Relaxed point defects in SbPAs2Ga4 (Pmn21)

Each is one defect in a periodic cell, named by the atoms that it adds and removes. Nearby atoms may have rearranged, and its site needn't be the most stable one. Unless it was free, the lattice is the bulk crystal's, which may come from another functional.

Ga in place of one As atom (As23Ga49P12Sb12, charge -2), relaxed in r2SCAN+rVV10:
96
Lattice="8.0423 6.9522 -6.6342 -8.0423 6.9522 -6.6342 0 13.9043 6.6342" pbc="T T T"
Ga -0.015 12.882 -10.657
As 1.994 11.609 -9.958
As -2.005 11.597 -9.948
P -0.016 15.13 -9.909
Ga 0 8.277 -7.581
Ga -0.01 15.203 -7.567
Ga 0.005 22.167 -7.586
Ga -2.158 11.533 -7.478
Ga 2.159 11.553 -7.499
Ga -2.13 18.51 -7.507
Ga 2.146 18.517 -7.487
Ga 4.022 8.005 -7.325
Ga 4.04 14.938 -7.347
Ga -3.992 14.958 -7.324
Ga -4.099 7.991 -7.245
As -2.024 9.237 -6.648
As 6.005 9.238 -6.64
Ga -6.011 9.26 -6.624
As 2.029 9.265 -6.637
P -4.01 12.722 -6.642
P 4.038 12.681 -6.636
Sb 0.003 12.765 -6.631
As -2.016 16.244 -6.618
As 2.035 16.218 -6.635
Sb 0.003 19.74 -6.62
Sb -0.011 26.72 -6.647
Ga -4.008 5.676 -4.267
Ga 4.007 5.651 -4.281
Ga -6.229 9.326 -4.258
Ga -4.045 12.593 -4.278
Ga 4.022 12.602 -4.272
Ga -4.025 19.592 -4.273
Ga 4.02 19.569 -4.252
Ga -1.893 9.301 -4.195
Ga 1.866 9.306 -4.182
Ga 6.169 9.301 -4.189
Ga -6.168 16.276 -4.178
Ga -1.883 16.275 -4.168
Ga 1.876 16.26 -4.187
Ga 6.162 16.272 -4.179
Ga -1.904 23.21 -4.177
Ga 1.866 23.227 -4.181
Ga 0.005 5.918 -4.026
Ga -0.01 12.862 -4.015
Ga -0.007 19.829 -4.002
As -1.987 4.643 -3.311
As 1.99 4.669 -3.325
Sb -4.06 8.12 -3.317
Sb 4.016 8.093 -3.316
P -0.012 8.183 -3.319
As -6.055 11.589 -3.281
As -2.005 11.594 -3.321
As 1.992 11.594 -3.317
As 6.055 11.6 -3.329
Sb -4.027 15.035 -3.321
Sb 4.019 15.038 -3.311
P -0.002 15.13 -3.319
As 1.99 18.545 -3.31
As -6.048 18.562 -3.316
As -2.002 18.557 -3.314
As 6.045 18.551 -3.308
Sb -4.021 21.993 -3.273
Sb 4.015 22.013 -3.317
P -0.007 22.095 -3.319
Ga 0.069 1.389 -0.964
Ga 2.21 4.506 -0.853
Ga -0.016 8.23 -0.943
Ga 2.151 11.521 -0.865
Ga -2.16 11.553 -0.869
Ga 0.012 15.186 -0.945
Ga -2.142 18.469 -0.86
Ga -2.114 4.581 -0.841
Ga -5.901 18.533 -0.842
Ga 2.147 18.499 -0.847
Ga 5.926 18.492 -0.845
Ga -4.033 14.948 -0.701
Ga 4.015 14.936 -0.69
Sb 0.05 5.803 -0.014
As 2.026 9.244 -0.001
As -2.028 9.28 0.005
P -4.023 12.695 0.017
Sb 0.007 12.743 -0.01
P 4.021 12.669 -0.014
As -6.016 16.236 -0.003
As -2.021 16.188 -0.015
As 2.028 16.211 0.012
As 6.009 16.202 -0.003
P -3.981 19.601 -0.003
P 4.035 19.638 -0.019
Sb -0.006 19.731 -0.015
Ga -1.873 16.266 2.435
Ga 1.869 16.264 2.486
Ga 0.02 5.918 2.605
Ga -0.007 12.874 2.61
P -0.003 8.185 3.312
P -0.03 15.12 3.288

Ga in place of one P atom (As24Ga49P11Sb12, charge -2), relaxed in r2SCAN+rVV10:
96
Lattice="8.0423 6.9522 -6.6342 -8.0423 6.9522 -6.6342 0 13.9043 6.6342" pbc="T T T"
Ga -0.003 12.877 -10.59
As -2.006 11.558 -9.956
As 2.004 11.557 -9.956
Ga 0.001 15.14 -9.948
Ga 0.002 8.283 -7.587
Ga 0.002 15.265 -7.596
Ga 0.002 22.157 -7.583
Ga -2.127 11.57 -7.498
Ga 2.134 11.573 -7.499
Ga -2.151 18.49 -7.513
Ga 2.159 18.488 -7.512
Ga -4.019 8.01 -7.345
Ga 4.021 8.01 -7.346
Ga -4.003 14.971 -7.344
Ga 4.005 14.97 -7.345
As -5.98 9.301 -6.667
As 5.982 9.299 -6.664
As -2.025 9.28 -6.628
As 2.028 9.282 -6.627
P -4.014 12.708 -6.643
P 4.021 12.708 -6.641
Sb 0.003 12.814 -6.609
As -2.034 16.238 -6.575
As 2.039 16.236 -6.574
Sb 0.004 19.716 -6.642
Sb 0.002 26.672 -6.608
Ga -4.043 5.688 -4.253
Ga 4.039 5.685 -4.254
Ga -4.013 12.654 -4.268
Ga 4.013 12.654 -4.266
Ga -4.029 19.544 -4.273
Ga 4.03 19.543 -4.275
Ga -6.197 9.325 -4.205
Ga -1.874 9.313 -4.165
Ga 1.872 9.312 -4.164
Ga 6.196 9.327 -4.198
Ga -6.174 16.26 -4.18
Ga -1.881 16.311 -4.151
Ga 1.882 16.312 -4.151
Ga 6.173 16.261 -4.181
Ga -1.904 23.206 -4.178
Ga 1.899 23.206 -4.177
Ga -0.002 5.94 -4.013
Ga 0.001 12.869 -4.005
Ga 0 19.847 -4.018
As -1.998 4.674 -3.336
As 1.996 4.672 -3.337
Sb -4.019 8.133 -3.328
Sb 4.018 8.13 -3.328
P -0.001 8.197 -3.312
As -6.004 11.624 -3.333
As -1.998 11.61 -3.31
As 1.998 11.61 -3.31
As 6.008 11.628 -3.335
Sb -4.009 15.082 -3.3
Sb 4.009 15.083 -3.3
P 0.002 15.151 -3.314
As -6.056 18.541 -3.327
As 6.058 18.542 -3.329
As -1.988 18.587 -3.292
As 1.989 18.588 -3.291
Sb -4.032 21.969 -3.331
Sb 4.028 21.968 -3.332
P -0.002 22.103 -3.326
Ga 0.001 1.32 -0.914
Ga -2.157 4.609 -0.884
Ga 2.16 4.614 -0.885
Ga 0.002 8.25 -0.945
Ga -2.145 11.549 -0.858
Ga 2.153 11.551 -0.859
Ga 0.003 15.219 -0.948
Ga -5.912 18.522 -0.87
Ga 5.917 18.52 -0.871
Ga -2.151 18.521 -0.842
Ga 2.154 18.525 -0.842
Ga -4.026 14.953 -0.69
Ga 4.028 14.951 -0.69
Sb 0 5.812 0.004
As -2.023 9.263 0.002
As 2.026 9.265 0.003
P -4.019 12.69 -0.002
P 4.026 12.689 -0.001
Sb 0.003 12.782 0.004
As -6.015 16.231 -0.002
As -2.028 16.228 0.011
As 2.032 16.23 0.01
As 6.017 16.229 -0.003
P -4.032 19.653 0.002
Sb 0 19.75 0.005
P 4.037 19.653 0.001
Ga -1.877 16.281 2.471
Ga 1.871 16.279 2.47
Ga 0.005 5.894 2.638
Ga 0.001 12.885 2.625
P 0 8.168 3.315
P -0.002 15.144 3.331
